Relaxed structures from a DFT study of an adlayer of NH2 on Si/Ti-terminated C54-TiSi2(131) (axes a < b < c)

They can include metastable forms and reference structures, such as a clean host or a free molecule. Learned potentials proposed many of the starting structures, and made any amorphous part.

A slab (H20N10Si48Ti24), relaxed in rev-vdW-DF2 with the first 36 atoms held:
102
Lattice="11.2998 0 0 -0.3276 9.7828 0 0 0 25" pbc="T T F"
Ti 2.534 0.134 6.02
Si -0.004 1.211 6
Si 8.731 2.317 6.04
Ti 6.192 3.394 6.02
Si 3.653 4.472 6
Si 1.088 5.578 6.04
Ti 9.849 6.655 6.02
Si 7.311 7.733 6
Si 4.746 8.839 6.04
Si 6.667 0.95 6.575
Si 4.103 2.057 6.615
Ti 1.564 3.134 6.596
Si 10.325 4.211 6.575
Si 7.76 5.317 6.615
Ti 5.221 6.395 6.596
Si 2.682 7.472 6.575
Si 0.117 8.578 6.615
Ti 8.879 9.656 6.596
Si 4.083 0.167 8.302
Si 1.518 1.274 8.342
Ti 10.279 2.351 8.322
Si 7.74 3.428 8.302
Si 5.175 4.535 8.342
Ti 2.636 5.612 8.322
Si 0.098 6.689 8.302
Si 8.832 7.796 8.342
Ti 6.294 8.873 8.322
Si 8.189 1.013 8.918
Ti 5.651 2.09 8.898
Si 3.112 3.168 8.878
Si 0.547 4.274 8.918
Ti 9.308 5.351 8.898
Si 6.769 6.428 8.878
Si 4.204 7.535 8.918
Ti 1.666 8.612 8.898
Si 10.427 9.69 8.878
Si 5.543 0.178 10.619
Ti 3.054 1.304 10.634
Si 0.54 2.437 10.629
Si 9.33 3.547 10.622
Si 4.165 5.667 10.62
Ti 10.392 7.822 10.615
Si 7.849 8.893 10.601
Ti 6.726 4.575 10.696
Si 1.597 6.747 10.674
Si 6.997 2.039 11.066
Si 0.641 9.773 11.092
Ti 9.743 1.064 11.194
Si 8.336 6.466 11.183
Si 3.172 8.61 11.158
Si 4.571 3.28 11.252
Si 10.845 5.367 11.267
Ti 5.768 7.568 11.287
Ti 2.072 4.362 11.411
Si 9.335 8.934 12.748
Si 8.48 2.626 12.755
Si 0.614 7.922 12.751
Si 4.467 1.396 12.856
Si 1.972 2.351 12.865
Si 5.707 5.672 12.917
Ti 3.189 6.832 12.989
Ti 7.191 0.353 13.107
Ti 10.808 3.481 13.071
Si -0.01 0.888 13.343
Si 4.655 8.846 13.253
Si 3.736 4.33 13.404
Si 7.375 7.468 13.399
Ti 2.462 0.014 13.539
Si 8.137 4.84 13.561
Ti 9.856 6.638 13.551
Ti 6.128 3.154 13.651
Si 0.996 5.617 13.688
N 10.523 1.823 14.707
N 4.398 7.877 14.744
N 0.484 4.277 14.833
N 7.233 8.63 14.813
N 6.507 1.461 14.87
N 2.062 6.466 14.89
H 9.603 1.458 14.975
N 4.297 3.703 15.018
H 5.066 7.195 15.118
N 7.411 4.235 15.168
H 5.714 1.009 15.342
H 1.224 3.705 15.255
H 1.8 7.387 15.261
H 8.122 8.63 15.328
H 3.823 2.878 15.397
H 3.716 8.198 15.436
H 11.086 1.993 15.545
N 9.932 6.732 15.538
H 6.444 8.624 15.465
N 2.024 9.659 15.544
H 7.234 1.571 15.59
H -0.125 4.686 15.553
H 2.528 5.911 15.612
H 6.985 4.975 15.736
H 8.025 3.667 15.764
H 4.52 4.376 15.76
H 1.119 9.562 16.013
H 10.664 7.206 16.074
H 2.985 0.326 16.212
H 9.233 6.382 16.197

A slab (H24N12Si48Ti24), relaxed in rev-vdW-DF2 with the first 36 atoms held:
108
Lattice="11.2998 0 0 -0.3276 9.7828 0 0 0 25" pbc="T T F"
Ti 2.534 0.134 6.02
Si -0.004 1.211 6
Si 8.731 2.317 6.04
Ti 6.192 3.394 6.02
Si 3.653 4.472 6
Si 1.088 5.578 6.04
Ti 9.849 6.655 6.02
Si 7.311 7.733 6
Si 4.746 8.839 6.04
Si 6.667 0.95 6.575
Si 4.103 2.057 6.615
Ti 1.564 3.134 6.596
Si 10.325 4.211 6.575
Si 7.76 5.317 6.615
Ti 5.221 6.395 6.596
Si 2.682 7.472 6.575
Si 0.117 8.578 6.615
Ti 8.879 9.656 6.596
Si 4.083 0.167 8.302
Si 1.518 1.274 8.342
Ti 10.279 2.351 8.322
Si 7.74 3.428 8.302
Si 5.175 4.535 8.342
Ti 2.636 5.612 8.322
Si 0.098 6.689 8.302
Si 8.832 7.796 8.342
Ti 6.294 8.873 8.322
Si 8.189 1.013 8.918
Ti 5.651 2.09 8.898
Si 3.112 3.168 8.878
Si 0.547 4.274 8.918
Ti 9.308 5.351 8.898
Si 6.769 6.428 8.878
Si 4.204 7.535 8.918
Ti 1.666 8.612 8.898
Si 10.427 9.69 8.878
Ti 3.075 1.271 10.577
Si 0.499 2.409 10.595
Ti 6.732 4.532 10.577
Si 4.156 5.67 10.595
Ti 10.39 7.793 10.577
Si 7.814 8.93 10.594
Si 5.581 0.245 10.675
Si 9.238 3.506 10.675
Si 1.596 6.767 10.675
Si 4.597 3.244 11.215
Si 10.822 5.369 11.25
Si 8.254 6.506 11.215
Si 0.612 9.766 11.216
Ti 9.704 1.08 11.335
Si 7.165 2.108 11.25
Ti 2.062 4.341 11.335
Ti 5.719 7.601 11.335
Si 3.18 8.63 11.25
Si 4.556 1.348 12.763
Si 2.056 2.325 12.763
Si 8.212 4.609 12.763
Si 5.713 5.586 12.764
Si 0.57 7.87 12.763
Si 9.37 8.847 12.764
Ti 7.176 0.269 13.009
Ti 10.833 3.53 13.008
Ti 3.19 6.791 13.008
Si 0.027 1.048 13.296
Si 3.684 4.309 13.295
Si 7.341 7.569 13.296
Ti 2.495 0.021 13.71
Si 8.642 2.307 13.709
Ti 6.152 3.281 13.711
Si 1 5.567 13.708
Ti 9.81 6.542 13.71
Si 4.657 8.829 13.709
N 8.513 0.799 14.75
N 0.871 4.058 14.749
N 4.526 7.321 14.749
N 0.51 0.424 14.905
N 9.645 3.222 14.908
N 4.165 3.683 14.905
N 2.003 6.481 14.908
N 7.825 6.945 14.906
N 5.661 9.743 14.908
H 9.379 0.297 14.969
H 1.738 3.557 14.968
H 5.392 6.818 14.969
H 5.77 0.907 15.234
H 9.431 4.171 15.234
H 1.789 7.429 15.234
H 3.775 2.799 15.251
H 7.436 6.062 15.254
H -0.206 9.323 15.253
H 8.004 0.998 15.618
H 10.158 2.699 15.622
H 0.363 4.257 15.618
H 2.517 5.958 15.621
H 4.018 7.519 15.618
H 6.174 9.22 15.622
H 0.708 1.089 15.66
N 6.698 3.221 15.652
H 4.362 4.348 15.659
N 10.356 6.483 15.652
H 8.022 7.612 15.659
N 2.711 9.742 15.652
H 7.637 3.194 16.055
H -0.005 6.452 16.054
H 3.648 9.71 16.057
H 2.374 0.06 16.424
H 6.035 3.322 16.426
H 9.693 6.581 16.426

A slab (H24N12Si48Ti24), relaxed in rev-vdW-DF2 with the first 36 atoms held:
108
Lattice="11.2998 0 0 -0.3276 9.7828 0 0 0 25" pbc="T T F"
Ti 2.534 0.134 6.02
Si -0.004 1.211 6
Si 8.731 2.317 6.04
Ti 6.192 3.394 6.02
Si 3.653 4.472 6
Si 1.088 5.578 6.04
Ti 9.849 6.655 6.02
Si 7.311 7.733 6
Si 4.746 8.839 6.04
Si 6.667 0.95 6.575
Si 4.103 2.057 6.615
Ti 1.564 3.134 6.596
Si 10.325 4.211 6.575
Si 7.76 5.317 6.615
Ti 5.221 6.395 6.596
Si 2.682 7.472 6.575
Si 0.117 8.578 6.615
Ti 8.879 9.656 6.596
Si 4.083 0.167 8.302
Si 1.518 1.274 8.342
Ti 10.279 2.351 8.322
Si 7.74 3.428 8.302
Si 5.175 4.535 8.342
Ti 2.636 5.612 8.322
Si 0.098 6.689 8.302
Si 8.832 7.796 8.342
Ti 6.294 8.873 8.322
Si 8.189 1.013 8.918
Ti 5.651 2.09 8.898
Si 3.112 3.168 8.878
Si 0.547 4.274 8.918
Ti 9.308 5.351 8.898
Si 6.769 6.428 8.878
Si 4.204 7.535 8.918
Ti 1.666 8.612 8.898
Si 10.427 9.69 8.878
Ti 3.066 1.277 10.604
Si 0.564 2.38 10.619
Si 9.216 3.492 10.649
Ti 6.727 4.529 10.571
Si 4.143 5.671 10.614
Ti 10.394 7.808 10.559
Si 7.808 8.944 10.602
Si 5.577 0.27 10.713
Si 1.597 6.745 10.665
Si 10.8 5.391 11.137
Si 4.596 3.225 11.177
Si 8.248 6.521 11.207
Si 7.156 2.112 11.293
Ti 5.714 7.614 11.329
Si 3.175 8.629 11.266
Si 0.624 9.751 11.253
Ti 9.716 1.088 11.352
Ti 2.068 4.3 11.443
Si 8.23 4.606 12.735
Si 5.758 5.599 12.749
Si 9.356 8.825 12.749
Ti 10.781 3.551 12.825
Si 0.563 7.824 12.79
Si 4.447 1.434 12.863
Ti 7.189 0.28 13.038
Ti 3.16 6.748 12.997
Si 0.077 1.044 13.263
Si 3.825 4.258 13.309
Si 7.319 7.57 13.306
Si 0.91 5.534 13.455
Si 1.868 2.604 13.586
Ti 9.783 6.499 13.696
Si 4.63 8.854 13.695
Ti 2.124 9.757 13.719
Si 8.724 2.317 13.758
Ti 6.24 3.304 13.766
N 4.428 7.341 14.726
N 8.537 0.831 14.794
N 9.912 3.242 14.828
N 1.977 6.05 14.834
N 0.411 0.278 14.857
N 7.806 6.962 14.915
N 5.657 9.741 14.914
H 9.396 0.328 15.036
N 4.426 3.93 14.975
H 5.29 6.848 14.984
H 10.967 9.167 15.136
H 9.711 4.176 15.214
H 5.715 0.881 15.269
H 7.463 6.063 15.271
N 1.663 2.792 15.396
H 2.521 5.405 15.41
H 1.698 6.881 15.366
H 10.531 2.728 15.464
H 3.969 3.203 15.528
H 0.602 0.929 15.628
H 8.014 1.053 15.649
H 4.677 4.732 15.56
N 10.298 6.294 15.63
H 3.879 7.553 15.566
H 6.156 9.21 15.633
N 6.9 3.315 15.678
H 8.029 7.626 15.662
N 2.634 9.606 15.661
H 1.431 3.701 15.8
H 2.323 2.276 15.984
H -0.095 6.026 16.017
H 7.848 3.271 16.059
H 3.559 9.598 16.098
H 9.673 6.479 16.419
H 1.935 9.603 16.409
H 6.271 3.523 16.46

A slab (H24N12Si48Ti24), relaxed in rev-vdW-DF2 with the first 36 atoms held:
108
Lattice="11.2998 0 0 -0.3276 9.7828 0 0 0 25" pbc="T T F"
Ti 2.534 0.134 6.02
Si -0.004 1.211 6
Si 8.731 2.317 6.04
Ti 6.192 3.394 6.02
Si 3.653 4.472 6
Si 1.088 5.578 6.04
Ti 9.849 6.655 6.02
Si 7.311 7.733 6
Si 4.746 8.839 6.04
Si 6.667 0.95 6.575
Si 4.103 2.057 6.615
Ti 1.564 3.134 6.596
Si 10.325 4.211 6.575
Si 7.76 5.317 6.615
Ti 5.221 6.395 6.596
Si 2.682 7.472 6.575
Si 0.117 8.578 6.615
Ti 8.879 9.656 6.596
Si 4.083 0.167 8.302
Si 1.518 1.274 8.342
Ti 10.279 2.351 8.322
Si 7.74 3.428 8.302
Si 5.175 4.535 8.342
Ti 2.636 5.612 8.322
Si 0.098 6.689 8.302
Si 8.832 7.796 8.342
Ti 6.294 8.873 8.322
Si 8.189 1.013 8.918
Ti 5.651 2.09 8.898
Si 3.112 3.168 8.878
Si 0.547 4.274 8.918
Ti 9.308 5.351 8.898
Si 6.769 6.428 8.878
Si 4.204 7.535 8.918
Ti 1.666 8.612 8.898
Si 10.427 9.69 8.878
Ti 3.078 1.278 10.582
Si 0.502 2.416 10.607
Ti 6.734 4.54 10.562
Si 4.148 5.679 10.591
Ti 10.385 7.805 10.593
Si 7.844 8.927 10.626
Si 5.566 0.229 10.665
Si 9.234 3.49 10.665
Si 1.592 6.785 10.69
Si 7.134 2.086 11.158
Si 4.598 3.26 11.21
Si 8.256 6.505 11.188
Si 0.619 9.76 11.181
Ti 2.059 4.354 11.335
Si 10.812 5.38 11.252
Ti 5.72 7.608 11.334
Si 3.171 8.637 11.27
Ti 9.719 1.053 11.373
Si 5.689 5.574 12.735
Si 4.567 1.36 12.76
Si 2.102 2.35 12.774
Si 8.192 4.641 12.772
Si 0.52 7.924 12.806
Ti 7.225 0.3 13.044
Ti 10.821 3.531 12.979
Ti 3.202 6.809 13.019
Si 9.294 9.025 13.189
Si 0.129 1.06 13.273
Si 3.663 4.325 13.31
Si 7.355 7.519 13.253
Si 8.567 2.389 13.394
Ti 2.53 0.036 13.732
Ti 6.13 3.266 13.705
Si 0.983 5.609 13.691
Ti 9.774 6.537 13.707
Si 4.687 8.857 13.744
N 0.766 4.114 14.737
N 8.531 9.746 14.722
N 9.604 2.904 14.807
N 4.542 7.352 14.774
N 6.05 0.007 14.919
N 0.608 0.539 14.93
N 4.16 3.742 14.925
N 2.005 6.496 14.906
N 7.739 6.798 14.878
H 1.61 3.595 15.001
H 5.41 6.856 14.998
H 7.345 5.88 15.112
H 9.268 0.768 15.198
H 5.872 0.969 15.239
H 1.789 7.441 15.243
H 3.796 2.858 15.296
H 9.299 3.741 15.316
H 10.223 2.339 15.392
H -0.169 9.507 15.358
H 8.251 9.095 15.46
H 0.876 1.242 15.626
N 6.652 3.058 15.633
H 0.22 4.35 15.574
H 2.498 5.959 15.625
N 10.319 6.476 15.638
H 4.021 7.546 15.636
H 4.372 4.421 15.662
H 7.89 7.354 15.728
H 6.198 9.262 15.653
N 2.775 9.774 15.669
H 7.552 2.748 16.005
H -0.045 6.514 16.047
H 3.717 9.76 16.064
H 2.446 0.109 16.446
H 6.041 3.26 16.428
H 9.645 6.484 16.409

A slab (H24N12Si48Ti24), relaxed in rev-vdW-DF2 with the first 36 atoms held:
108
Lattice="11.2998 0 0 -0.3276 9.7828 0 0 0 25" pbc="T T F"
Ti 2.534 0.134 6.02
Si -0.004 1.211 6
Si 8.731 2.317 6.04
Ti 6.192 3.394 6.02
Si 3.653 4.472 6
Si 1.088 5.578 6.04
Ti 9.849 6.655 6.02
Si 7.311 7.733 6
Si 4.746 8.839 6.04
Si 6.667 0.95 6.575
Si 4.103 2.057 6.615
Ti 1.564 3.134 6.596
Si 10.325 4.211 6.575
Si 7.76 5.317 6.615
Ti 5.221 6.395 6.596
Si 2.682 7.472 6.575
Si 0.117 8.578 6.615
Ti 8.879 9.656 6.596
Si 4.083 0.167 8.302
Si 1.518 1.274 8.342
Ti 10.279 2.351 8.322
Si 7.74 3.428 8.302
Si 5.175 4.535 8.342
Ti 2.636 5.612 8.322
Si 0.098 6.689 8.302
Si 8.832 7.796 8.342
Ti 6.294 8.873 8.322
Si 8.189 1.013 8.918
Ti 5.651 2.09 8.898
Si 3.112 3.168 8.878
Si 0.547 4.274 8.918
Ti 9.308 5.351 8.898
Si 6.769 6.428 8.878
Si 4.204 7.535 8.918
Ti 1.666 8.612 8.898
Si 10.427 9.69 8.878
Si 0.52 2.378 10.585
Si 9.217 3.49 10.641
Ti 6.735 4.535 10.565
Si 4.145 5.679 10.6
Ti 10.382 7.809 10.574
Si 7.805 8.957 10.612
Si 5.563 0.265 10.694
Ti 3.031 1.312 10.724
Si 1.581 6.753 10.671
Si 10.782 5.376 11.14
Si 4.627 3.243 11.191
Si 8.242 6.53 11.183
Si 3.176 8.611 11.219
Si 0.598 9.739 11.218
Si 7.165 2.119 11.292
Ti 5.715 7.614 11.305
Ti 9.711 1.099 11.37
Ti 2.067 4.301 11.393
Si 8.218 4.629 12.729
Si 5.757 5.621 12.721
Si 4.665 1.349 12.785
Ti 10.801 3.508 12.841
Si 0.541 7.876 12.84
Si 9.348 8.839 12.775
Ti 7.152 0.267 13.05
Ti 3.139 6.781 13.021
Si 1.917 2.405 13.085
Si 3.794 4.325 13.259
Si 7.323 7.56 13.299
Si 11.263 0.962 13.418
Si 0.901 5.535 13.396
Ti 2.204 9.718 13.639
Si 8.668 2.397 13.712
Ti 9.777 6.49 13.682
Si 4.644 8.769 13.725
Ti 6.173 3.366 13.753
N 4.5 7.227 14.739
N 8.347 0.969 14.762
N 2.461 1.873 14.763
N 9.887 3.271 14.823
N 1.928 6.004 14.817
H 5.395 6.761 14.921
N 7.82 6.997 14.919
N 5.616 9.658 14.95
N 4.306 4.073 14.974
H 9.227 0.526 15.098
H 3.427 1.925 15.083
N 11.059 0.505 15.174
H 9.711 4.225 15.187
H 5.622 0.78 15.303
H 7.502 6.101 15.305
H 4.599 4.938 15.438
H 2.398 5.303 15.393
H 1.464 6.708 15.399
H -0.075 9.41 15.376
H 1.797 1.913 15.539
N 2.262 9.083 15.547
H 7.764 1.252 15.556
H 10.278 2.695 15.569
H 3.792 3.488 15.63
N 10.259 6.153 15.61
H 4.058 7.443 15.639
H 8.057 7.685 15.641
N 6.819 3.421 15.666
H 6.109 9.14 15.681
H 0.059 1.179 15.887
H 7.767 3.411 16.047
H -0.175 5.776 16
H 2.397 8.157 15.952
H 2.246 9.74 16.334
H 6.18 3.631 16.438
H 9.678 6.45 16.398

A slab (H26N13Si48Ti24), relaxed in rev-vdW-DF2 with the first 36 atoms held:
111
Lattice="11.2998 0 0 -0.3276 9.7828 0 0 0 25" pbc="T T F"
Ti 2.534 0.134 6.02
Si -0.004 1.211 6
Si 8.731 2.317 6.04
Ti 6.192 3.394 6.02
Si 3.653 4.472 6
Si 1.088 5.578 6.04
Ti 9.849 6.655 6.02
Si 7.311 7.733 6
Si 4.746 8.839 6.04
Si 6.667 0.95 6.575
Si 4.103 2.057 6.615
Ti 1.564 3.134 6.596
Si 10.325 4.211 6.575
Si 7.76 5.317 6.615
Ti 5.221 6.395 6.596
Si 2.682 7.472 6.575
Si 0.117 8.578 6.615
Ti 8.879 9.656 6.596
Si 4.083 0.167 8.302
Si 1.518 1.274 8.342
Ti 10.279 2.351 8.322
Si 7.74 3.428 8.302
Si 5.175 4.535 8.342
Ti 2.636 5.612 8.322
Si 0.098 6.689 8.302
Si 8.832 7.796 8.342
Ti 6.294 8.873 8.322
Si 8.189 1.013 8.918
Ti 5.651 2.09 8.898
Si 3.112 3.168 8.878
Si 0.547 4.274 8.918
Ti 9.308 5.351 8.898
Si 6.769 6.428 8.878
Si 4.204 7.535 8.918
Ti 1.666 8.612 8.898
Si 10.427 9.69 8.878
Si 0.485 2.421 10.597
Ti 6.734 4.54 10.566
Si 4.158 5.662 10.581
Ti 10.392 7.78 10.551
Si 7.816 8.928 10.563
Si 5.577 0.244 10.716
Ti 3.045 1.321 10.692
Si 9.231 3.512 10.681
Si 1.613 6.763 10.667
Si 7.156 2.119 11.233
Si 8.258 6.51 11.218
Ti 5.742 7.583 11.214
Si 3.215 8.651 11.224
Si 0.576 9.775 11.208
Ti 9.685 1.084 11.33
Si 4.612 3.25 11.276
Si 10.823 5.364 11.264
Ti 2.067 4.341 11.396
Si 5.747 5.64 12.725
Si 0.559 7.847 12.7
Si 9.331 8.829 12.693
Si 4.668 1.256 12.755
Si 8.22 4.6 12.764
Si 1.944 2.407 12.934
Ti 7.162 0.278 13.008
Ti 10.804 3.529 13.04
Ti 3.236 6.908 13.024
Si 11.264 1.03 13.293
Si 3.733 4.452 13.276
Si 7.285 7.596 13.252
Si 1 5.628 13.63
Ti 2.078 9.777 13.597
Si 8.628 2.248 13.697
Ti 6.15 3.307 13.734
Ti 9.779 6.58 13.664
Si 4.271 8.96 14.434
N 2.53 1.931 14.632
N 0.456 0.171 14.836
N 8.546 0.727 14.756
N 0.714 4.243 14.778
H 9.418 0.219 14.927
H 3.51 2.046 14.893
N 9.586 3.183 14.919
N 2.019 6.567 14.86
N 7.798 6.972 14.868
N 4.621 7.259 14.916
N 4.294 4.134 14.962
H 5.614 7.013 14.953
H 10.979 9.046 15.03
N 5.728 9.763 15.008
H 1.56 3.779 15.108
H 9.275 4.102 15.246
H 7.469 6.068 15.22
H 1.527 7.387 15.218
H 5.997 0.967 15.322
H 1.91 2 15.447
H 4.676 4.973 15.405
H 10.11 2.691 15.646
H 0.145 4.553 15.572
H 2.39 6.001 15.633
N 10.339 6.635 15.625
H 8.002 7.641 15.618
H 0.571 0.693 15.715
H 8.099 0.912 15.66
N 6.622 3.026 15.69
H 3.813 3.571 15.663
H 6.277 9.224 15.684
N 2.957 9.309 15.652
H 4.185 6.997 15.806
H 7.545 2.875 16.104
H -0.042 6.585 16.07
H 2.64 8.526 16.227
H 3.387 0.343 16.26
H 6.003 3.338 16.443
H 9.659 6.74 16.384

A slab (H26N13Si48Ti24), relaxed in rev-vdW-DF2 with the first 36 atoms held:
111
Lattice="11.2998 0 0 -0.3276 9.7828 0 0 0 25" pbc="T T F"
Ti 2.534 0.134 6.02
Si -0.004 1.211 6
Si 8.731 2.317 6.04
Ti 6.192 3.394 6.02
Si 3.653 4.472 6
Si 1.088 5.578 6.04
Ti 9.849 6.655 6.02
Si 7.311 7.733 6
Si 4.746 8.839 6.04
Si 6.667 0.95 6.575
Si 4.103 2.057 6.615
Ti 1.564 3.134 6.596
Si 10.325 4.211 6.575
Si 7.76 5.317 6.615
Ti 5.221 6.395 6.596
Si 2.682 7.472 6.575
Si 0.117 8.578 6.615
Ti 8.879 9.656 6.596
Si 4.083 0.167 8.302
Si 1.518 1.274 8.342
Ti 10.279 2.351 8.322
Si 7.74 3.428 8.302
Si 5.175 4.535 8.342
Ti 2.636 5.612 8.322
Si 0.098 6.689 8.302
Si 8.832 7.796 8.342
Ti 6.294 8.873 8.322
Si 8.189 1.013 8.918
Ti 5.651 2.09 8.898
Si 3.112 3.168 8.878
Si 0.547 4.274 8.918
Ti 9.308 5.351 8.898
Si 6.769 6.428 8.878
Si 4.204 7.535 8.918
Ti 1.666 8.612 8.898
Si 10.427 9.69 8.878
Si 0.526 2.391 10.538
Ti 3.081 1.262 10.575
Si 4.131 5.671 10.609
Ti 10.382 7.827 10.571
Si 7.812 8.913 10.572
Si 5.606 0.237 10.694
Si 9.225 3.509 10.677
Ti 6.696 4.573 10.723
Si 1.589 6.789 10.688
Si 0.944 0.001 11.226
Ti 9.735 1.061 11.169
Si 7.232 2.112 11.232
Si 4.572 3.231 11.187
Si 10.809 5.423 11.191
Si 8.265 6.52 11.276
Si 3.187 8.63 11.291
Ti 2.025 4.35 11.354
Ti 5.707 7.576 11.416
Si 2 2.304 12.722
Si 9.386 8.939 12.711
Si 4.522 1.374 12.78
Ti 10.839 3.515 12.815
Si 8.385 4.543 12.785
Si 0.568 7.888 12.762
Si 5.555 5.587 12.992
Ti 3.139 6.761 13.045
Ti 7.248 0.376 13.067
Si 11.215 1.115 13.313
Si 7.378 7.676 13.258
Si 3.541 4.193 13.433
Ti 6.184 3.176 13.593
Ti 2.465 0.055 13.684
Si 0.863 5.564 13.666
Ti 9.763 6.64 13.714
Si 4.65 8.872 13.693
Si 8.828 2.574 14.195
N 0.417 4.086 14.691
N 6.133 5.116 14.69
N 4.326 7.446 14.784
N 5.751 9.682 14.846
N 0.458 0.43 14.883
N 8.573 0.884 14.853
N 1.908 6.389 14.883
N 7.896 7.346 14.94
H 7.092 5.06 15.037
H 9.438 0.383 15.087
H 1.258 3.645 15.094
H 5.145 6.929 15.113
H 5.959 0.9 15.241
N 3.257 3.744 15.16
H 1.618 7.304 15.239
H -0.235 9.309 15.206
H 3.35 2.74 15.355
H 11.077 4.373 15.436
H 5.472 4.908 15.439
H 8.218 8.17 15.453
H 6.203 9.071 15.532
N 3.051 0.141 15.609
N 6.046 2.476 15.555
H 2.355 5.836 15.616
H 7.391 6.715 15.561
H 3.768 7.768 15.583
H 7.986 0.933 15.694
H 0.616 1.086 15.655
N 10.308 6.552 15.668
N 8.87 3.377 15.815
H 9.176 4.357 15.81
H 3.64 4.291 15.936
H 4.003 0.21 15.98
H 5.202 2.715 16.077
H 6.849 2.795 16.115
H -0.076 6.402 16.095
H 2.403 0.24 16.396
H 9.659 6.787 16.423
H 9.395 2.88 16.54

A slab (H26N13Si48Ti24), relaxed in rev-vdW-DF2 with the first 36 atoms held:
111
Lattice="11.2998 0 0 -0.3276 9.7828 0 0 0 25" pbc="T T F"
Ti 2.534 0.134 6.02
Si -0.004 1.211 6
Si 8.731 2.317 6.04
Ti 6.192 3.394 6.02
Si 3.653 4.472 6
Si 1.088 5.578 6.04
Ti 9.849 6.655 6.02
Si 7.311 7.733 6
Si 4.746 8.839 6.04
Si 6.667 0.95 6.575
Si 4.103 2.057 6.615
Ti 1.564 3.134 6.596
Si 10.325 4.211 6.575
Si 7.76 5.317 6.615
Ti 5.221 6.395 6.596
Si 2.682 7.472 6.575
Si 0.117 8.578 6.615
Ti 8.879 9.656 6.596
Si 4.083 0.167 8.302
Si 1.518 1.274 8.342
Ti 10.279 2.351 8.322
Si 7.74 3.428 8.302
Si 5.175 4.535 8.342
Ti 2.636 5.612 8.322
Si 0.098 6.689 8.302
Si 8.832 7.796 8.342
Ti 6.294 8.873 8.322
Si 8.189 1.013 8.918
Ti 5.651 2.09 8.898
Si 3.112 3.168 8.878
Si 0.547 4.274 8.918
Ti 9.308 5.351 8.898
Si 6.769 6.428 8.878
Si 4.204 7.535 8.918
Ti 1.666 8.612 8.898
Si 10.427 9.69 8.878
Si 0.49 2.418 10.602
Ti 6.739 4.53 10.562
Si 4.159 5.675 10.58
Ti 10.391 7.778 10.558
Si 7.799 8.93 10.579
Si 5.562 0.251 10.664
Ti 3.044 1.316 10.682
Si 9.23 3.51 10.682
Si 1.602 6.752 10.669
Si 7.149 2.102 11.243
Si 4.615 3.257 11.204
Si 8.253 6.506 11.21
Si 3.172 8.647 11.229
Si 0.577 9.765 11.199
Ti 9.693 1.082 11.335
Si 10.82 5.359 11.273
Ti 5.713 7.615 11.298
Ti 2.067 4.328 11.405
Si 4.652 1.333 12.735
Si 5.756 5.612 12.715
Si 0.562 7.859 12.716
Si 9.326 8.826 12.702
Si 8.221 4.605 12.761
Ti 7.147 0.252 13.009
Si 1.959 2.385 12.971
Ti 10.805 3.518 13.046
Ti 3.226 6.816 12.976
Si -0.028 1.017 13.296
Si 3.762 4.37 13.264
Si 7.32 7.562 13.29
Si 8.61 2.257 13.704
Ti 6.153 3.31 13.748
Si 0.986 5.629 13.679
Ti 9.788 6.58 13.674
Si 4.644 8.836 13.738
Ti 2.116 9.711 13.745
N 8.494 0.735 14.74
N 2.532 1.918 14.673
N 4.583 7.275 14.727
N 0.704 4.209 14.785
N 2.072 6.458 14.839
N 0.367 0.211 14.864
N 9.583 3.18 14.918
H 5.504 6.874 14.928
N 7.823 6.942 14.903
H 9.364 0.237 14.951
H 3.511 1.918 14.961
N 4.302 4.125 14.962
N 5.616 9.721 14.968
H 1.557 3.748 15.107
H 10.95 9.06 15.066
H 2.022 7.431 15.229
H 5.786 0.908 15.269
H 9.26 4.091 15.256
H 7.452 6.051 15.251
H 4.613 4.993 15.409
H 1.916 1.909 15.489
H 2.569 5.852 15.496
H 7.987 0.903 15.614
H 10.101 2.684 15.647
H 3.829 3.53 15.642
H 0.16 4.536 15.591
N 10.417 6.731 15.591
H 4.073 7.41 15.608
H 0.433 0.759 15.731
N 6.65 3.09 15.694
H 8.012 7.609 15.658
N 2.501 9.111 15.712
H 6.129 9.193 15.677
H 0.073 6.777 15.952
H 7.558 2.895 16.119
H 3.431 9.213 16.13
H 6.019 3.379 16.446
H 9.779 6.808 16.389
H 1.839 9.445 16.421
